Relaxed structures: amorphous Sn29In28Zn25Ga18 oxide

A learned potential made each cell by melting and quenching, and DFT then relaxed it at 0 K.

A cell of the glass, with its volume free (Ga7In11O61Sn12Zn10), relaxed in r2SCAN+rVV10:
101
Lattice="10.8815 0 0 0 10.8815 0 0 0 10.8815" pbc="T T T"
O 1.64 9.891 0.092
O 7.183 9.26 0.27
O 10.072 3.772 0.737
O 7.417 6.597 0.711
O 4.518 7.811 0.846
O 0.741 6.457 0.965
Sn 1.051 4.515 1.081
Ga 2.663 7.109 1.097
O 9.578 8.556 1.093
O 1.889 2.659 1.19
O 3.174 5.23 1.231
O 0.073 0.707 1.396
In 7.782 4.741 1.447
O 6.934 0.824 1.503
O 4.792 2.884 1.464
In 0.411 9.468 1.816
Sn 9.112 1.503 1.934
Zn 10.097 6.941 2.11
In 5.944 7.093 2.119
In 7.868 9.473 2.192
O 3.295 0.64 2.315
Ga 4.31 4.386 2.443
Sn 5.246 1.15 2.524
O 2.047 8.212 2.452
O 8.134 3.096 2.629
O 6.017 5.03 2.82
Sn 1.483 1.556 2.947
O 0.682 4.593 3.13
O 8.962 5.728 3.1
O 5.474 10.066 3.072
In 3.319 9.6 3.23
O 8.935 10.847 3.245
O 10.437 2.187 3.384
O 7.251 8.018 3.506
O 4.466 7.455 3.648
O 1.154 10.541 3.577
O 10.223 8.289 3.712
Sn 9.625 3.997 3.9
O 3.545 4.581 4.056
O 5.487 1.955 4.37
O 2.207 2.333 4.601
Zn 6.267 3.931 4.678
Zn 8.626 7.203 4.696
Zn 0.694 7.432 4.732
In 5.716 8.734 4.886
In 10.325 10.391 4.884
Sn 1.682 4.22 4.965
Ga 3.859 6.246 4.966
O 8.078 3.859 5.245
O 3.794 10.138 5.214
O 2.003 6.221 5.26
O 10.685 4.002 5.636
Ga 5.016 0.635 5.659
O 5.085 4.986 6.043
O 0.898 9.043 5.955
O 9.901 6.694 6.104
O 7.089 7.566 6.149
O 6.347 10.297 6.146
O 10.121 1.155 6.199
O 4.3 7.588 6.274
Zn 9.205 2.849 6.448
Zn 2.792 9.03 6.546
O 9.088 9.505 6.518
Zn 4.062 3.432 7.044
O 2.282 4.191 7.068
O 4.462 1.511 7.165
Sn 5.794 6.514 7.345
Sn 10.437 8.21 7.37
Ga 7.371 9.218 7.351
Zn 9.035 5.707 7.648
O 7.153 5.13 7.916
In 9.648 0.382 8.025
O 1.286 7.47 8.088
O 8.258 2.452 8.158
Zn 0.933 3.408 8.182
O 3.243 9.631 8.404
O 10.173 4.43 8.548
O 6.23 8.208 8.523
O 9.035 7.472 8.646
In 2.435 5.888 8.669
O 0.08 9.765 8.664
O 7.862 10.48 8.686
Ga 4.212 0.531 8.793
Sn 6.562 3.415 8.82
O 4.413 6.492 8.816
O 4.646 3.939 8.89
O 0.038 1.875 9.093
Ga 1.637 8.973 9.349
O 2.905 1.571 9.557
O 5.826 1.69 9.582
Sn 9.397 3.102 9.837
Sn 4.604 8.346 9.762
O 1.85 4.311 9.936
O 5.022 10.308 10.085
O 2.622 7.573 10.176
Sn 6.965 0.213 10.377
O 7.603 3.857 10.447
Zn 8.405 7.884 10.395
In 1.226 0.979 10.575
In 3.635 3.212 10.588
O 8.801 1.297 10.764

A cell of the glass, with its volume free (Ga7In11O59Sn11Zn10), relaxed in r2SCAN+rVV10:
98
Lattice="10.7334 0 0 0 10.7334 0 0 0 10.7334" pbc="T T T"
O 9.091 7.062 0.236
Ga 0.48 0.077 0.506
O 2.152 2.711 0.459
In 1.713 4.902 0.541
Ga 3.795 1.731 0.678
O 3.427 7.869 0.759
O 6.424 8.558 0.804
Sn 8.431 8.837 0.876
Sn 1.415 8.146 0.96
Zn 4.812 6.348 1.102
O 4.801 0.222 1.307
O 2.027 10.102 1.301
O 7.997 0.014 1.535
O 8.028 2.527 1.47
O 10.686 4.006 1.472
O 10.348 9.207 1.581
Zn 9.832 5.865 1.701
O 10.656 1.289 1.85
O 0.871 6.552 2.123
Sn 1.333 2.663 2.413
O 8.201 5.439 2.509
O 3.244 1.851 2.583
In 6.299 10.003 2.591
Ga 8.974 1.209 2.701
O 2.468 4.391 2.655
Ga 7.708 3.7 2.87
O 5.229 6.757 2.891
Zn 3.05 10.574 2.881
O 7.932 8.344 2.964
O 4.582 9.515 3.621
O 6.168 4.205 3.684
Sn 7.064 6.571 3.682
Zn 9.678 9.016 3.653
O 2.605 7.57 3.837
O 8.984 2.75 3.889
In 4.274 3.452 3.883
Sn 1.826 5.757 4.027
O 9.28 0.088 4.236
O 6.533 0.552 4.272
Ga 4.404 7.756 4.302
O 1.054 2.362 4.39
O 0.048 4.924 4.514
O 2.192 10.557 4.682
O 10.627 7.95 4.853
O 3.385 4.945 5.049
O 3.975 1.96 5.245
O 6.015 7.433 5.217
O 8.326 6.329 5.268
In 4.668 10.657 5.449
Sn 10.269 3.083 5.518
In 1.754 8.663 5.517
Sn 7.93 0.48 5.705
Ga 2.222 1.419 5.708
Sn 10.179 6.301 5.982
O 3.844 8.63 6.034
O 1.481 6.372 6.278
O 8.672 2.159 6.502
Zn 7.112 6.826 6.683
O 6.258 0.122 6.897
O 0.995 2.206 6.94
O 9.717 4.457 6.921
Zn 2.986 4.977 6.924
O 3.35 0.484 7.126
O 8.63 9.884 7.101
O 0.853 9.586 7.192
Zn 4.782 7.775 7.473
O 6.042 3.085 7.876
O 7.079 5.377 7.885
O 9.768 7.157 7.877
Sn 8.013 3.568 7.994
O 4.128 6.044 8.052
O 3.303 3.369 8.179
O 6.633 8.031 8.247
In 4.845 1.492 8.308
Sn 10.055 9.103 8.34
Ga 7.118 9.845 8.366
In 2.353 10.037 8.532
Sn 1.698 2.456 8.975
O 3.786 8.667 8.967
Zn 10.5 5.752 9.077
In 5.015 4.434 9.274
O 8.227 2.087 9.383
O 5.996 0.053 9.522
O 0.719 4.11 9.457
Zn 3.107 6.842 9.541
O 8.899 4.678 9.616
In 7.591 6.447 9.631
O 3.086 0.924 9.669
O 8.599 9.512 9.658
O 0.204 1.32 9.837
O 0.726 9.385 9.879
O 1.196 6.744 10.153
O 5.162 2.571 10.486
In 9.655 2.956 10.649
Zn 6.869 1.566 10.732
O 3.598 5.259 10.692
O 6.121 5.579 10.662
In 4.735 9.401 10.671

A cell of the glass, with its volume free (Ga7In11O59Sn11Zn10), relaxed in r2SCAN+rVV10:
98
Lattice="10.7429 0 0 0 10.7429 0 0 0 10.7429" pbc="T T T"
In 10.037 0.534 0.154
In 7.568 8.25 0.178
Sn 6.329 4.818 0.434
O 2.772 1.089 0.536
O 5.709 2.856 0.455
O 1.168 6.995 0.451
Sn 2.965 6.175 0.679
O 2.016 4.33 0.959
O 0.091 2.333 1.13
O 6.481 6.715 1.086
O 9.267 7.294 1.063
Ga 8.996 3.09 1.252
O 4.498 5.072 1.373
Zn 0.124 8.501 1.459
O 10.053 4.773 1.576
O 7.566 4.153 1.902
O 6.646 9.139 1.89
O 3.711 7.62 1.99
O 9.982 10.272 2.147
O 8.223 1.574 2.181
Ga 2.979 1.083 2.411
In 6.209 2.235 2.433
Zn 8.589 5.901 2.42
Sn 0.811 3.779 2.591
Sn 5.62 7.468 2.827
Sn 8.106 10.143 2.756
O 4.72 0.783 2.994
O 2.451 2.702 3.142
O 2.125 10.417 3.119
Zn 2.625 8.575 3.222
In 3.69 4.446 3.297
O 0.631 8.179 3.32
O 1.732 5.363 3.552
O 7.204 6.37 3.674
O 5.424 3.498 3.794
O 10.202 3.139 3.942
Zn 0.424 10.325 3.974
O 7.13 0.559 4.077
Zn 8.747 1.863 4.144
O 4.615 6.177 4.114
O 8.584 8.804 4.141
O 5.423 8.743 4.413
O 9.817 5.685 4.622
Sn 0.759 6.839 4.813
Sn 5.359 10.716 4.785
In 6.229 4.968 5.046
O 9.722 0.453 5.147
Zn 8.468 7.061 5.058
O 2.471 8.065 5.168
O 7.831 3.358 5.298
Ga 9.619 4.077 5.572
Zn 3.593 6.455 5.824
Ga 9.021 9.541 5.812
O 1.305 0.015 5.974
O 5.589 1.562 6.02
O 10.195 7.964 6.034
O 4.493 4.687 6.269
O 4.171 10.219 6.345
O 1.669 5.91 6.396
O 7.15 6.498 6.438
Zn 5.992 8.199 6.415
Ga 2.502 9.462 6.449
O 7.242 9.673 6.457
Ga 7.076 2.384 6.729
O 0.127 3.017 6.656
Sn 10.66 0.974 7.056
O 8.903 4.653 7.343
O 4.505 7.417 7.26
O 8.552 1.6 7.55
In 1.498 4.341 7.601
O 9.758 9.961 7.648
In 4.504 1.132 7.788
Zn 0.069 8.255 7.931
O 1.976 8.631 8.065
O 6.041 2.898 8.212
In 4.634 4.545 8.281
Sn 7.934 6.176 8.335
O 2.694 0.545 8.5
In 7.719 10.14 8.451
O 2.979 3.24 8.556
Ga 3.489 7.666 8.71
In 9.395 3.238 8.798
O 9.837 6.942 8.882
O 7.275 8.019 8.884
O 5.927 0.269 9.052
O 0.182 1.586 9.061
O 6.13 5.503 9.28
O 0.408 4.365 9.431
O 3.252 5.953 9.414
Zn 6.637 1.817 9.898
O 8.472 5.025 10.071
Sn 2.512 10.168 10.076
O 3.775 8.679 10.211
In 1.759 2.733 10.29
O 8.525 2.236 10.385
O 8.363 10.139 10.46
Sn 10.31 5.93 10.572
O 0.7 9.727 10.67

A cell of the glass, with its volume free (Ga7In11O59Sn11Zn10), relaxed in r2SCAN+rVV10:
98
Lattice="10.7275 0 0 0 10.7275 0 0 0 10.7275" pbc="T T T"
Ga 9.667 1.595 0.299
O 7.579 3.361 0.261
O 0.441 0.392 0.407
In 10.273 9.152 0.431
O 4.196 3.507 0.501
In 6.728 9.915 0.615
O 5.896 1.084 0.746
O 4.596 8.53 0.688
O 1.49 8.321 0.815
O 8.558 0.374 1.307
O 3.077 0.442 1.443
O 6.228 6.295 1.351
In 2.903 4.724 1.552
Zn 6.696 4.327 1.698
Sn 4.37 1.924 1.781
O 0.891 5.308 2.009
O 9.529 7.933 1.982
O 10.266 2.392 2.07
O 8.595 5.196 2.13
Ga 1.34 7.097 2.21
O 6.645 8.774 2.341
In 1.349 1.031 2.461
O 3.227 6.586 2.585
Sn 7.795 7.045 2.616
Sn 4.796 7.88 2.603
O 2.639 2.851 2.697
O 5.339 3.495 2.698
Sn 8.913 1.13 3.13
In 10.35 4.185 3.249
O 10.588 10.612 3.359
O 7.733 2.721 3.593
Zn 9.841 8.906 3.638
O 4.819 1.042 3.682
O 0.956 7.971 3.76
O 6.034 6.837 3.908
O 3.738 8.985 4.018
Ga 5.98 2.461 4.114
O 8.024 10.374 4.103
O 8.498 7.683 4.543
O 2.109 0.784 4.551
O 9.953 2.011 4.684
In 2.916 2.778 4.864
O 1.326 4.038 4.878
O 9.42 4.776 5.001
Zn 5.129 5.568 5.029
Ga 3.837 10.68 5
O 4.907 3.684 5.215
Sn 2.307 7.895 5.234
In 0.205 0.526 5.632
Zn 6.724 7.887 5.582
Ga 7.301 10.703 5.711
O 6.657 1.723 5.798
In 8.5 2.974 5.809
O 3.612 6.531 5.768
O 0.857 6.693 6.123
O 0.486 9.222 6.138
O 5.844 9.613 6.066
In 9.736 7.634 6.242
O 3.945 1.457 6.326
Sn 0.237 4.811 6.388
O 3.08 9.417 6.55
O 6.224 6.327 6.632
O 8.789 0.258 6.787
Sn 5.359 2.799 7.065
O 10.147 3.055 7.121
O 7.211 3.721 7.274
O 9.351 5.874 7.418
O 8.223 8.346 7.502
O 1 0.82 7.588
Ga 7.512 5.486 7.625
Zn 4.285 6.213 7.553
O 4.315 4.338 7.854
In 4.815 9.549 7.962
Sn 1.428 9.562 7.958
O 1.377 4.489 8.053
Sn 0.695 2.627 8.568
O 1.855 7.671 8.592
Sn 8.429 10.099 8.568
O 5.394 2.056 8.892
O 4.708 7.559 8.911
O 10.4 9.431 8.984
Zn 8.933 7.307 9.12
O 6.407 10.159 9.095
Zn 1.159 5.931 9.326
O 3.039 9.889 9.275
Zn 3.797 3.45 9.412
O 7.474 5.906 9.447
O 8.454 1.167 9.542
O 2.292 2.278 9.628
Ga 6.795 1.976 10.049
O 10.29 3.144 10.144
O 10.242 6.393 10.194
Sn 3.056 7.936 10.24
Zn 5.959 6.823 10.253
O 8.298 8.866 10.321
Zn 2.354 0.568 10.413
O 2.807 5.93 10.489
In 9.053 4.809 10.711
